Relaxed surfaces of BiVMoO7 (P-1)

Miller indices refer to the conventional cell with roughly a = 5.2 Å, b = 5.1 Å, c = 19.4 Å, alpha = 90.0°, beta = 89.8°, gamma = 90.0°. A slab's termination, or an adsorbate's site, needn't be the most stable one. Unless it was free, the lattice is the bulk crystal's, which may come from another functional.

A (001) slab (4 Bi, 4 Mo, 28 O and 4 V atoms), relaxed in r2SCAN+rVV10:
40
Lattice="5.0189 0 0 -0.0248 5.2029 0 0 0 32.6737" pbc="T T F"
O 2.76 1.993 7.286
O 4.034 4.511 7.334
O 1.256 0.224 8.745
Mo 2.168 1.832 8.833
O 0.709 2.877 8.857
Mo 4.553 4.514 8.913
O 3.799 0.811 9.596
O 3.234 3.336 9.722
O 0.335 4.29 11.131
O 1.759 1.495 11.161
Bi 3.744 2.71 11.998
V 1.248 0.16 12.08
O 2.625 4.492 12.735
O 0.099 0.828 13.164
O 2.544 1.901 13.927
O -0.011 3.398 13.941
V 1.233 2.577 14.846
Bi 3.812 0.017 14.867
O 0.552 1.3 15.8
O 1.912 3.82 15.769
O 3.082 1.383 16.905
O 4.442 3.903 16.874
V 3.761 2.626 17.828
Bi 1.182 5.186 17.806
O 5.005 1.805 18.733
O 2.45 3.302 18.746
O 4.895 4.375 19.51
O 2.369 0.711 19.938
V 3.746 5.043 20.594
Bi 1.25 2.493 20.675
O 4.659 0.913 21.543
O 3.235 3.708 21.513
O 1.76 1.867 22.952
O 1.195 4.392 23.078
Mo 0.441 0.689 23.761
O 4.285 2.326 23.817
Mo 2.826 3.371 23.84
O 3.738 4.979 23.929
O 0.96 0.692 25.339
O 2.234 3.21 25.388

A (001) slab (8 Bi, 8 Mo, 56 O and 8 V atoms), relaxed in r2SCAN+rVV10 with the first 44 atoms held:
80
Lattice="5.0189 0 0 -0.0248 5.2029 0 0 0 52.027" pbc="T T F"
O 0.553 1.298 15.799
O 1.913 3.819 15.769
O 3.081 1.384 16.905
O 4.442 3.905 16.874
V 3.758 2.628 17.827
Bi 1.18 5.187 17.807
O 5.001 1.807 18.734
O 2.447 3.303 18.746
O 4.89 4.379 19.511
O 2.366 0.714 19.943
V 3.744 5.046 20.597
Bi 1.248 2.494 20.679
O 4.659 0.915 21.545
O 3.233 3.709 21.516
O 1.755 1.873 22.954
O 1.193 4.4 23.078
Mo 0.439 0.694 23.764
O 4.28 2.326 23.816
Mo 2.827 3.376 23.837
O 3.739 4.981 23.918
O 0.964 0.695 25.344
O 2.224 3.225 25.384
O 3.488 0.981 26.643
O 4.749 3.51 26.683
O 1.949 4.427 28.109
Mo 2.885 0.83 28.19
O 1.433 1.879 28.211
Mo 0.255 3.512 28.263
O 4.495 5.009 28.949
O 3.958 2.333 29.073
O 2.48 0.497 30.511
O 1.054 3.291 30.482
Bi 4.465 1.712 31.348
V 1.944 4.363 31.43
O 3.346 3.492 32.084
O 0.798 5.03 32.516
O 3.266 0.903 33.281
O 0.712 2.399 33.293
V 1.955 1.578 34.2
Bi 4.508 4.221 34.22
O 2.632 2.822 35.122
O 1.271 0.301 35.153
O 0.141 2.908 36.228
O 3.8 0.387 36.258
O 2.759 1.994 7.278
O 4.042 4.506 7.327
O 1.26 0.22 8.739
Mo 2.172 1.829 8.827
O 0.713 2.873 8.855
Mo 4.557 4.51 8.907
O 3.802 0.808 9.588
O 3.238 3.333 9.715
O 0.336 4.289 11.127
O 1.763 1.492 11.156
Bi 3.745 2.71 11.995
V 1.249 0.158 12.076
O 2.626 4.489 12.732
O 0.101 0.826 13.16
O 2.545 1.901 13.926
O -0.008 3.397 13.941
V 1.235 2.575 14.847
Bi 3.814 0.017 14.867
V 4.478 1.631 37.18
Bi 1.899 4.189 37.16
O 0.702 0.809 38.086
O 3.167 2.305 38.101
O 0.592 3.38 38.867
O 3.062 4.92 39.295
Bi 1.967 1.496 40.032
V 4.463 4.048 39.951
O 3.95 2.713 40.871
O 0.333 5.119 40.9
O 2.475 0.873 42.312
O 1.91 3.398 42.439
Mo 1.131 4.899 43.12
O 5 1.333 43.172
Mo 3.541 2.377 43.2
O 4.453 3.986 43.288
O 2.953 2.212 44.749
O 1.646 4.903 44.7
